Relaxed structures from a DFT study of these cases:
- tetrakis(dimethylamido)hafnium adsorbed on a full inhibitor layer of (dimethylamino)trimethylsilane (bound by SiMe3(NMe2) + H* → SiC3H9* + C2H7N; 2.7 per nm²) on amorphous MoO3 with 4.1 OH per nm² (a model of molybdenum's native oxide)
- the reaction Hf(NMe2)4 → Hf(NMe2)3* + NMe2* (Hf(NMe2)4 = tetrakis(dimethylamido)hafnium) at a full inhibitor layer of (dimethylamino)trimethylsilane (bound by SiMe3(NMe2) + H* → SiC3H9* + C2H7N; 2.7 per nm²) on amorphous MoO3 with 4.1 OH per nm² (a model of molybdenum's native oxide)
- the reaction O-H* + Hf(NMe2)4 → O-Hf(NMe2)3* + HNMe2 (Hf(NMe2)4 = tetrakis(dimethylamido)hafnium) at a full inhibitor layer of (dimethylamino)trimethylsilane (bound by SiMe3(NMe2) + H* → SiC3H9* + C2H7N; 2.7 per nm²) on amorphous MoO3 with 4.1 OH per nm² (a model of molybdenum's native oxide)
- the reaction O-[C3H9Si]* + Hf(NMe2)4 → O-Hf(NMe2)3* + [C3H9Si]NMe2 (Hf(NMe2)4 = tetrakis(dimethylamido)hafnium) at a full inhibitor layer of (dimethylamino)trimethylsilane (bound by SiMe3(NMe2) + H* → SiC3H9* + C2H7N; 2.7 per nm²) on amorphous MoO3 with 4.1 OH per nm² (a model of molybdenum's native oxide)
- tetrakis(dimethylamido)hafnium adsorbed on a full inhibitor layer of (dimethylamino)trimethylsilane (bound by SiMe3(NMe2) + H* → SiC3H9* + C2H7N; 2.7 per nm²), less one molecule per cell, on amorphous MoO3 with 4.1 OH per nm² (a model of molybdenum's native oxide)
- the reaction O-H* + Hf(NMe2)4 → O-Hf(NMe2)3* + HNMe2 (Hf(NMe2)4 = tetrakis(dimethylamido)hafnium) at a full inhibitor layer of (dimethylamino)trimethylsilane (bound by SiMe3(NMe2) + H* → SiC3H9* + C2H7N; 2.7 per nm²), less one molecule per cell, on amorphous MoO3 with 4.1 OH per nm² (a model of molybdenum's native oxide)
- the reaction Hf(NMe2)4 → Hf(NMe2)3* + NMe2* (Hf(NMe2)4 = tetrakis(dimethylamido)hafnium) at a full inhibitor layer of (dimethylamino)trimethylsilane (bound by SiMe3(NMe2) + H* → SiC3H9* + C2H7N; 2.7 per nm²), less one molecule per cell, on amorphous MoO3 with 4.1 OH per nm² (a model of molybdenum's native oxide)
- the reaction O-[C3H9Si]* + Hf(NMe2)4 → O-Hf(NMe2)3* + [C3H9Si]NMe2 (Hf(NMe2)4 = tetrakis(dimethylamido)hafnium) at a full inhibitor layer of (dimethylamino)trimethylsilane (bound by SiMe3(NMe2) + H* → SiC3H9* + C2H7N; 2.7 per nm²), less one molecule per cell, on amorphous MoO3 with 4.1 OH per nm² (a model of molybdenum's native oxide)

They can include metastable forms and reference structures, such as a clean host or a free molecule. Learned potentials proposed many of the starting structures, and made any amorphous part.

A slab (C20H62HfMo24N4O75Si4), relaxed in r2SCAN+rVV10 with the first 43 atoms held:
190
Lattice="13 0 0 -6.5 11.2583 0 0 0 32.5" pbc="T T F"
O -2.151 4.494 6
O -0.95 9.185 7.229
O 8.567 1.091 7.396
Mo -2.117 4.834 7.626
O -1.539 6.527 7.747
O 6.435 5.624 7.984
O 9.152 5.327 8.115
O -0.499 4.087 8.322
O 10.257 3.019 8.43
O 5.813 8.746 8.506
O 2.169 2.164 8.592
O 3.189 4.625 8.637
Mo -1.074 8.255 8.609
O 0.763 7.199 8.722
Mo 8.963 1.84 8.828
O 2.924 8.847 8.979
O 7.749 3.328 9.081
Mo 7.602 5.463 9.164
O -2.623 8.65 9.317
O 4.824 2.537 9.488
Mo 2.947 3.269 9.6
O 0.022 9.267 9.84
O 9.829 0.616 9.915
O -0.38 1.605 9.937
O 7.693 7.056 9.885
Mo 1.635 8.255 9.87
Mo -0.291 3.282 9.985
O -5.095 9.765 10.029
O 7.378 1.193 10.089
Mo 6.277 8.704 10.109
O -2.503 11.09 10.23
Mo 6.331 2.698 10.397
O 1.331 3.843 10.587
O 6.424 4.612 10.554
O -1.199 6.78 10.633
O 5.244 7.024 10.683
O 5.21 9.742 10.908
Mo -3.538 9.984 10.949
O 9.081 5.018 10.977
O -1.529 3.874 11.064
O 2.178 7.141 11.236
O 3.85 4.557 11.278
O 2.118 9.838 11.312
O 3.017 2.065 11.464
Mo 8.998 0.258 11.626
O 9.032 2.456 11.693
Mo 4.913 5.756 11.891
O -2.696 8.596 11.988
O 5.977 2.454 12.053
Mo 9.658 4.031 12.276
Mo -1.495 7.235 12.259
O 7.271 8.281 12.344
O -4.086 10.887 12.361
O 10.294 0.219 12.678
O 0.173 7.746 12.749
O 7.506 0.505 12.853
O 0.783 1.881 13.039
O -2.125 5.757 12.964
Mo 2.717 1.675 13.127
O 6.085 5.078 13.093
O 3.934 6.705 13.07
Mo 2.017 7.235 13.205
O 11.075 3.017 13.416
O 4.523 0.867 13.6
O 8.602 4.423 13.604
O 3.115 3.102 13.926
Mo 6.258 1.183 14
O 1.575 5.906 14.141
Mo 7.142 8.42 14.069
O 2.311 8.602 14.193
Mo -0.555 2.278 14.263
O -1.765 8.081 14.477
O 5.788 9.476 14.454
O 6.605 2.853 14.643
O 6.953 6.783 14.768
O -4.398 9.093 14.84
Mo 6.752 4.784 14.935
H 2.911 9.812 14.922
O 2.122 0.706 14.974
O 12.001 0.87 15.203
O 0.109 3.435 15.325
O 6.524 0.228 15.356
O 3.401 10.554 15.39
O 5.346 4.874 15.833
H -0.614 4.873 15.862
O -2.544 10.318 15.901
Mo -2.488 8.396 15.998
O 10.25 3.333 16.102
O 8.03 4.78 16.172
O -3.471 6.902 16.226
H 2.397 3.436 16.297
O -1.219 5.534 16.272
H 1.723 8.367 16.343
Mo 4.98 10.292 16.261
Mo -4.277 10.906 16.376
Mo 10.038 4.933 16.648
H 1.505 6.641 16.649
O -6.023 10.492 16.608
H 5.229 2.125 16.753
O 4.814 8.699 16.764
C 1.613 7.618 17.126
O -1.179 8.219 17.224
H 8.818 1.59 17.29
C 2.5 3.672 17.358
H 3.131 4.56 17.416
H 6.57 7.46 17.445
O -3.908 9.21 17.501
O 2.537 0.844 17.697
H -0.801 2.738 17.694
H 1.508 3.915 17.745
H 2.538 7.614 17.709
C 5.09 2.097 17.835
O 4.611 11.188 17.8
H 5.52 1.164 18.204
H 7.665 6.274 18.156
Si 0.183 8.024 18.209
H 0.532 10.442 18.194
Si 3.292 2.266 18.259
H 5.663 2.93 18.254
O 9.953 4.864 18.341
C 7.139 7.21 18.34
C 8.973 1.683 18.367
H 4.397 6.334 18.479
H 8.799 2.723 18.645
C -0.929 2.393 18.721
Si -4.69 8.557 18.832
H 8.236 1.063 18.881
Si 10.685 1.165 18.865
H -0.596 5.806 18.944
H -0.004 1.898 19.029
C 0.384 9.704 18.987
H 6.427 7.043 19.154
H 6.583 10.328 19.177
H -1.091 3.263 19.361
H 2.994 5.768 19.403
C 4.089 5.872 19.429
C -0.127 6.662 19.436
H 4.52 4.866 19.453
H -2.885 7.011 19.519
H 7.479 4.175 19.577
H 4.522 8.499 19.565
H 1.258 9.731 19.643
H -0.491 9.996 19.571
C -5.581 9.92 19.745
H 0.841 6.332 19.826
C -3.365 7.888 19.953
H -4.909 10.743 20.002
C 3.01 2.243 20.098
H -2.603 8.643 20.165
H 1.95 2.331 20.349
H -0.748 6.96 20.279
H 3.03 8.121 20.441
H 3.39 1.315 20.533
C 4.128 8.021 20.477
C 10.643 0.439 20.579
H 6.251 2.179 20.645
H 3.536 3.07 20.583
C 7.615 4.508 20.616
H 7.71 5.602 20.58
N 4.532 6.637 20.576
H 3.434 10.868 20.636
H 7.023 9.504 20.677
H 11.62 0.08 20.905
H -3.807 7.587 20.906
H 8.584 4.119 20.964
H 10.31 1.205 21.285
H 4.486 8.597 21.334
N 6.521 4.105 21.478
C 6.425 2.672 21.614
H 7.351 2.244 22.028
H 2.34 5.239 21.971
Hf 5.461 5.703 22.134
H 5.6 2.408 22.279
C 2.539 4.891 22.987
H 8.545 6.228 22.961
H 2.18 3.854 23.065
N 6.612 7.001 23.211
H -4.513 7.982 23.211
N 3.949 4.99 23.29
C 8.027 7.025 23.5
H 6.212 9.056 23.573
H 1.929 5.496 23.676
H 4.819 7.974 23.734
C 5.9 8.054 23.907
C 4.246 4.541 24.636
H 8.226 6.886 24.574
H 3.978 3.484 24.782
H 5.315 4.641 24.854
H 6.057 8.005 24.995
H 3.699 5.125 25.393

A slab (C20H62HfMo24N4O75Si4), relaxed in r2SCAN+rVV10 with the first 43 atoms held:
190
Lattice="13 0 0 -6.5 11.2583 0 0 0 32.5" pbc="T T F"
O -2.151 4.494 6
O -0.95 9.185 7.229
O 8.567 1.091 7.396
Mo -2.117 4.834 7.626
O -1.539 6.527 7.747
O 6.435 5.624 7.984
O 9.152 5.327 8.115
O -0.499 4.087 8.322
O 10.257 3.019 8.43
O 5.813 8.746 8.506
O 2.169 2.164 8.592
O 3.189 4.625 8.637
Mo -1.074 8.255 8.609
O 0.763 7.199 8.722
Mo 8.963 1.84 8.828
O 2.924 8.847 8.979
O 7.749 3.328 9.081
Mo 7.602 5.463 9.164
O -2.623 8.65 9.317
O 4.824 2.537 9.488
Mo 2.947 3.269 9.6
O 0.022 9.267 9.84
O 9.829 0.616 9.915
O -0.38 1.605 9.937
O 7.693 7.056 9.885
Mo 1.635 8.255 9.87
Mo -0.291 3.282 9.985
O -5.095 9.765 10.029
O 7.378 1.193 10.089
Mo 6.277 8.704 10.109
O -2.503 11.09 10.23
Mo 6.331 2.698 10.397
O 1.331 3.843 10.587
O 6.424 4.612 10.554
O -1.199 6.78 10.633
O 5.244 7.024 10.683
O 5.21 9.742 10.908
Mo -3.538 9.984 10.949
O 9.081 5.018 10.977
O -1.529 3.874 11.064
O 2.178 7.141 11.236
O 3.85 4.557 11.278
O 2.118 9.838 11.312
O 3.017 2.064 11.46
Mo 8.998 0.258 11.627
O 9.031 2.457 11.697
Mo 4.913 5.756 11.891
O -2.697 8.595 11.989
O 5.977 2.455 12.053
Mo 9.659 4.032 12.278
Mo -1.495 7.235 12.259
O 7.26 8.28 12.35
O -4.087 10.888 12.36
O 10.292 0.218 12.681
O 0.172 7.748 12.748
O 7.505 0.504 12.852
O 0.783 1.884 13.036
O -2.125 5.755 12.962
Mo 2.716 1.678 13.124
O 6.088 5.082 13.092
O 3.933 6.704 13.071
Mo 2.018 7.237 13.203
O 11.075 3.02 13.419
O 4.523 0.869 13.598
O 8.602 4.424 13.607
O 3.115 3.105 13.923
Mo 6.257 1.184 13.999
O 1.573 5.912 14.143
Mo 7.136 8.418 14.075
O 2.313 8.608 14.185
Mo -0.556 2.277 14.263
O -1.769 8.07 14.479
O 5.78 9.468 14.469
O 6.606 2.854 14.641
O 6.954 6.781 14.776
O -4.403 9.096 14.84
Mo 6.752 4.784 14.936
H 2.918 9.802 14.935
O 2.126 0.705 14.963
O 11.999 0.864 15.194
O 0.108 3.429 15.33
O 6.522 0.231 15.356
O 3.404 10.538 15.415
O 5.34 4.872 15.827
H -0.624 4.87 15.854
O -2.538 10.309 15.895
Mo -2.491 8.386 16
O 10.245 3.327 16.111
O 8.023 4.777 16.18
O -3.481 6.898 16.227
H 2.397 3.441 16.298
O -1.229 5.533 16.26
H 1.683 8.272 16.274
Mo 4.989 10.295 16.28
Mo -4.268 10.905 16.365
O -6.016 10.505 16.605
Mo 10.032 4.929 16.65
H 1.494 6.563 16.675
H 5.259 2.183 16.766
O 4.842 8.708 16.806
C 1.602 7.563 17.097
O -1.183 8.207 17.227
H 8.823 1.616 17.295
C 2.512 3.677 17.358
H 3.153 4.56 17.408
O -3.912 9.205 17.496
H 6.558 7.431 17.573
O 2.561 0.845 17.678
H -0.804 2.77 17.711
H 2.541 7.602 17.656
C 5.107 2.119 17.845
H 1.527 3.929 17.754
O 4.623 11.214 17.805
H 0.569 10.425 18.117
H 5.539 1.177 18.19
Si 0.195 8.013 18.193
Si 3.304 2.268 18.254
H 5.669 2.942 18.297
O 9.959 4.871 18.344
H 7.707 6.276 18.257
C 8.97 1.689 18.374
C 7.172 7.207 18.446
H 4.45 6.386 18.548
C -0.934 2.42 18.736
H 8.778 2.721 18.673
H 8.242 1.047 18.873
Si 10.687 1.186 18.873
Si -4.66 8.584 18.859
C 0.434 9.705 18.929
H -0.007 1.929 19.045
H -0.616 5.826 18.989
H 6.631 10.378 19.154
H 2.967 5.836 19.347
H 6.497 7.038 19.292
H -1.101 3.286 19.38
H 4.458 4.885 19.476
C 4.059 5.905 19.456
C -0.113 6.679 19.451
H -2.831 7.069 19.521
H -0.419 10.022 19.532
H 1.327 9.733 19.559
H 4.566 8.503 19.704
C -5.544 9.973 19.74
H 7.658 4.194 19.752
H 0.859 6.332 19.816
C -3.291 7.958 19.955
H -4.864 10.793 19.984
C 2.994 2.224 20.087
H -2.52 8.718 20.103
H 1.925 2.243 20.311
H -0.701 7.005 20.308
H 3.42 1.319 20.528
H 3.014 8.171 20.489
C 10.646 0.456 20.585
H 6.33 2.224 20.596
H 3.453 3.08 20.589
C 4.103 8.021 20.581
H 3.454 10.872 20.641
N 4.442 6.618 20.659
H 7.042 9.59 20.678
C 7.679 4.516 20.804
H 7.81 5.601 20.794
H 11.629 0.116 20.918
H -3.676 7.679 20.939
H 10.295 1.217 21.289
H 8.583 4.079 21.259
N 6.475 4.131 21.512
H 4.437 8.548 21.478
C 6.359 2.691 21.594
H 1.934 5.156 21.963
H 7.339 7.428 22.044
H 7.214 2.245 22.128
H 5.447 2.401 22.12
Hf 5.156 5.532 22.225
H 1.814 3.535 22.67
C 2.174 4.56 22.846
N 3.596 4.589 23.097
C 7.129 7.617 23.103
H 6.969 8.702 23.207
N 5.97 6.865 23.534
H 1.603 4.965 23.695
H 8.037 7.36 23.671
H 3.727 2.727 24.108
C 3.984 3.788 24.24
H 5.071 3.839 24.399
C 5.628 7.137 24.912
H 5.404 8.203 25.068
H 3.507 4.134 25.169
H 4.746 6.566 25.209
H 6.449 6.877 25.599

A slab (C20H62HfMo24N4O75Si4), relaxed in r2SCAN+rVV10 with the first 43 atoms held:
190
Lattice="13 0 0 -6.5 11.2583 0 0 0 32.5" pbc="T T F"
O -2.151 4.494 6
O -0.95 9.185 7.229
O 8.567 1.091 7.396
Mo -2.117 4.834 7.626
O -1.539 6.527 7.747
O 6.435 5.624 7.984
O 9.152 5.327 8.115
O -0.499 4.087 8.322
O 10.257 3.019 8.43
O 5.813 8.746 8.506
O 2.169 2.164 8.592
O 3.189 4.625 8.637
Mo -1.074 8.255 8.609
O 0.763 7.199 8.722
Mo 8.963 1.84 8.828
O 2.924 8.847 8.979
O 7.749 3.328 9.081
Mo 7.602 5.463 9.164
O -2.623 8.65 9.317
O 4.824 2.537 9.488
Mo 2.947 3.269 9.6
O 0.022 9.267 9.84
O 9.829 0.616 9.915
O -0.38 1.605 9.937
O 7.693 7.056 9.885
Mo 1.635 8.255 9.87
Mo -0.291 3.282 9.985
O -5.095 9.765 10.029
O 7.378 1.193 10.089
Mo 6.277 8.704 10.109
O -2.503 11.09 10.23
Mo 6.331 2.698 10.397
O 1.331 3.843 10.587
O 6.424 4.612 10.554
O -1.199 6.78 10.633
O 5.244 7.024 10.683
O 5.21 9.742 10.908
Mo -3.538 9.984 10.949
O 9.081 5.018 10.977
O -1.529 3.874 11.064
O 2.178 7.141 11.236
O 3.85 4.557 11.278
O 2.118 9.838 11.312
O 3.057 2.07 11.452
Mo 9.004 0.257 11.622
O 9.042 2.453 11.697
Mo 4.915 5.753 11.89
O -2.704 8.597 11.989
O 5.98 2.446 12.052
Mo 9.66 4.032 12.277
Mo -1.501 7.236 12.259
O 7.201 8.279 12.371
O -4.094 10.898 12.351
O 10.305 0.215 12.665
O 0.164 7.735 12.769
O 7.514 0.492 12.853
O 0.832 1.976 12.972
O -2.139 5.76 12.955
Mo 2.749 1.679 13.113
O 6.08 5.056 13.094
O 3.934 6.695 13.071
Mo 2.008 7.201 13.213
O 11.092 3.068 13.427
O 4.534 0.815 13.58
O 8.606 4.406 13.614
O 3.199 3.081 13.931
Mo 6.259 1.142 13.999
O 1.565 5.838 14.102
Mo 7.102 8.37 14.103
Mo -0.518 2.286 14.203
O 2.294 8.52 14.262
O -1.824 8.068 14.488
O 6.595 2.816 14.642
O 5.698 9.316 14.571
O 7.007 6.716 14.773
O -4.444 9.093 14.844
O 2.104 0.716 14.932
Mo 6.742 4.737 14.928
H 2.902 9.792 14.935
O 12.048 0.779 14.961
O 6.523 0.182 15.352
O 0.11 3.342 15.384
O 3.38 10.566 15.353
H -0.667 4.8 15.809
O 5.329 4.856 15.812
O -2.585 10.312 15.907
Mo -2.56 8.358 16.009
O -1.298 5.48 16.138
O 10.233 3.221 16.176
O 8.011 4.707 16.188
O -3.516 6.866 16.242
H 2.432 3.624 16.322
Mo 4.96 10.428 16.261
Mo -4.294 10.923 16.344
H 1.485 7.074 16.534
H 5.092 2.248 16.613
Mo 10.002 4.844 16.633
O -6.051 10.523 16.567
H 1.708 8.82 16.711
O 4.703 8.977 17.068
O -1.251 8.186 17.236
C 1.56 7.888 17.26
C 2.418 3.725 17.409
H 8.215 0.565 17.481
H 6.344 7.508 17.474
O -3.979 9.199 17.49
O 11.147 0.393 17.573
O 2.492 0.873 17.659
C 5.022 2.135 17.697
H 1.378 3.829 17.723
H 2.951 4.647 17.651
H 8.613 2.256 17.775
H 2.451 7.71 17.866
H 5.456 1.17 17.963
H 5.633 2.926 18.142
H 7.503 6.315 18.073
C 8.557 1.273 18.242
Si 3.254 2.292 18.222
O 9.977 4.844 18.327
C 6.984 7.243 18.315
Si 0.04 7.975 18.303
H -0.359 5.564 18.602
Si -4.806 8.563 18.801
H 0.262 10.378 18.811
Si 10.199 0.746 18.921
H 7.81 1.31 19.036
H 6.64 10.507 19.098
H 6.331 7.05 19.172
H 11.18 2.976 19.335
H 7.373 3.846 19.266
H 4.613 5.282 19.319
C -0.201 6.41 19.272
H 3.98 6.931 19.297
H 3.065 9.638 19.296
C -0.011 9.49 19.384
H -3.053 6.956 19.467
C -5.622 9.982 19.704
H 2.931 5.592 19.797
H 0.714 6.223 19.843
H -1.011 9.645 19.794
C 11.128 2.032 19.88
C 3.96 5.98 19.85
C 3.542 10.421 19.889
H -1.033 6.454 19.973
C -3.576 7.779 19.956
H -4.876 10.711 20.029
H -0.857 1.68 20.082
C 3.053 2.26 20.069
H 0.688 9.399 20.22
H 4.516 10.052 20.214
C 7.657 4.116 20.293
H 7.8 5.202 20.307
H 2.004 2.347 20.362
H -2.845 8.484 20.355
H 3.456 1.341 20.5
H 6.165 1.825 20.452
H 3.6 3.099 20.511
H 8.64 3.663 20.486
H 6.88 9.596 20.598
H 10.645 2.228 20.841
H -4.13 7.353 20.8
H 2.928 10.589 20.779
N 4.395 6.142 21.215
N 6.667 3.711 21.275
C 6.538 2.278 21.383
H 3.595 8.086 21.521
H 7.506 1.799 21.607
C 3.558 7.073 21.947
H 2.504 6.754 21.954
H 5.84 2.019 22.182
Hf 5.818 5.217 22.332
H 7.957 8.48 22.675
H 6.203 8.309 22.831
H 3.019 4.165 22.934
H -3.616 6.463 22.933
N 7.263 6.505 23.003
H 3.875 7.145 22.996
C 7.161 7.933 23.203
H 8.609 4.912 23.279
C 8.539 5.991 23.458
C 3.482 3.94 23.899
N 4.871 4.346 23.908
H 3.373 2.859 24.076
H 7.238 8.205 24.267
H 8.691 6.162 24.536
H 2.901 4.456 24.68
C 5.497 4.091 25.188
H 6.543 4.41 25.178
H 5.476 3.021 25.443
H 4.994 4.63 26.004

A slab (C12H38Mo24O75Si4), relaxed in r2SCAN+rVV10 with the first 43 atoms held:
153
Lattice="13 0 0 -6.5 11.2583 0 0 0 27.5" pbc="T T F"
O -2.151 4.494 6
O -0.95 9.185 7.229
O 8.567 1.091 7.396
Mo -2.117 4.834 7.626
O -1.539 6.527 7.747
O 6.435 5.624 7.984
O 9.152 5.327 8.115
O -0.499 4.087 8.322
O 10.257 3.019 8.43
O 5.813 8.746 8.506
O 2.169 2.164 8.592
O 3.189 4.625 8.637
Mo -1.074 8.255 8.609
O 0.763 7.199 8.722
Mo 8.963 1.84 8.828
O 2.924 8.847 8.979
O 7.749 3.328 9.081
Mo 7.602 5.463 9.164
O -2.623 8.65 9.317
O 4.824 2.537 9.488
Mo 2.947 3.269 9.6
O 0.022 9.267 9.84
O 9.829 0.616 9.915
O -0.38 1.605 9.937
O 7.693 7.056 9.885
Mo 1.635 8.255 9.87
Mo -0.291 3.282 9.985
O -5.095 9.765 10.029
O 7.378 1.193 10.089
Mo 6.277 8.704 10.109
O -2.503 11.09 10.23
Mo 6.331 2.698 10.397
O 1.331 3.843 10.587
O 6.424 4.612 10.554
O -1.199 6.78 10.633
O 5.244 7.024 10.683
O 5.21 9.742 10.907
Mo -3.538 9.984 10.949
O 9.081 5.018 10.977
O -1.529 3.874 11.064
O 2.178 7.141 11.236
O 3.85 4.557 11.278
O 2.118 9.838 11.312
O 3.025 2.072 11.468
Mo 9.002 0.257 11.627
O 9.044 2.454 11.702
Mo 4.914 5.755 11.89
O -2.701 8.596 11.988
O 5.978 2.452 12.052
Mo 9.663 4.034 12.278
Mo -1.498 7.237 12.258
O 7.237 8.283 12.359
O -4.09 10.891 12.357
O 10.297 0.214 12.679
O 0.168 7.747 12.755
O 7.51 0.5 12.852
O 0.797 1.906 13.037
O -2.13 5.759 12.96
Mo 2.725 1.674 13.129
O 6.088 5.073 13.089
O 3.934 6.7 13.071
Mo 2.01 7.215 13.201
O 11.098 3.054 13.433
O 4.528 0.845 13.591
O 8.606 4.419 13.608
O 3.142 3.086 13.947
Mo 6.258 1.167 14
O 1.564 5.863 14.1
Mo 7.115 8.408 14.086
O 2.298 8.559 14.223
Mo -0.541 2.283 14.268
O -1.791 8.069 14.483
O 5.746 9.433 14.502
O 6.602 2.84 14.639
O 6.957 6.764 14.777
O -4.427 9.099 14.843
Mo 6.743 4.769 14.931
H 2.896 9.78 14.936
O 2.122 0.687 14.957
O 11.992 0.842 15.14
O 6.524 0.212 15.355
O 0.129 3.389 15.382
O 3.375 10.529 15.403
O 5.33 4.858 15.818
H -0.639 4.835 15.85
O -2.553 10.294 15.923
Mo -2.499 8.371 16.014
O 10.235 3.29 16.127
O 8.014 4.756 16.178
O -1.255 5.509 16.219
O -3.488 6.884 16.238
H 1.815 8.106 16.327
Mo 4.957 10.327 16.281
Mo -4.289 10.896 16.366
H 2.616 3.705 16.477
Mo 10.015 4.9 16.644
H 1.397 6.416 16.628
O -6.039 10.521 16.606
H 5.248 2.205 16.756
O 4.812 8.766 16.88
C 1.598 7.376 17.105
O -1.174 8.184 17.223
H 6.611 7.286 17.428
H 8.784 1.839 17.493
O -3.955 9.176 17.487
C 2.566 3.717 17.569
O 2.539 0.844 17.676
H 2.502 7.271 17.714
O 11.091 0.063 17.757
C 5.123 2.036 17.826
H -0.832 2.868 17.796
H 1.521 3.831 17.86
H 3.12 4.598 17.906
H 5.525 1.048 18.059
H 0.714 10.32 18.087
Si 0.204 7.926 18.175
Si 3.341 2.207 18.303
H 5.731 2.786 18.341
O 9.965 4.856 18.337
H 7.632 6.179 18.351
C 7.107 7.134 18.386
C 8.97 1.754 18.564
C -0.92 2.461 18.804
Si -4.732 8.521 18.822
Si 10.71 1.216 18.926
C 0.537 9.608 18.898
H 8.27 1.027 18.981
H 0.02 1.954 19.044
H 8.772 2.726 19.02
H -0.695 5.785 19.002
H 6.324 7.063 19.146
H 6.47 10.214 19.149
H -1.059 3.289 19.502
C -0.161 6.626 19.451
H -2.871 7.046 19.488
H 1.429 9.588 19.531
H -0.299 9.971 19.499
C -5.645 9.893 19.698
H 0.794 6.247 19.829
C -3.388 7.891 19.943
H -5.009 10.766 19.86
C 3.102 2.092 20.144
H -2.658 8.67 20.175
H -0.743 6.989 20.297
H 2.046 2.128 20.418
H 3.528 1.169 20.544
C 10.753 0.376 20.588
H 3.601 2.93 20.637
H 3.685 10.702 20.577
H 7.027 9.531 20.677
H 11.768 0.153 20.918
H -3.82 7.54 20.885
H 10.291 1.032 21.332
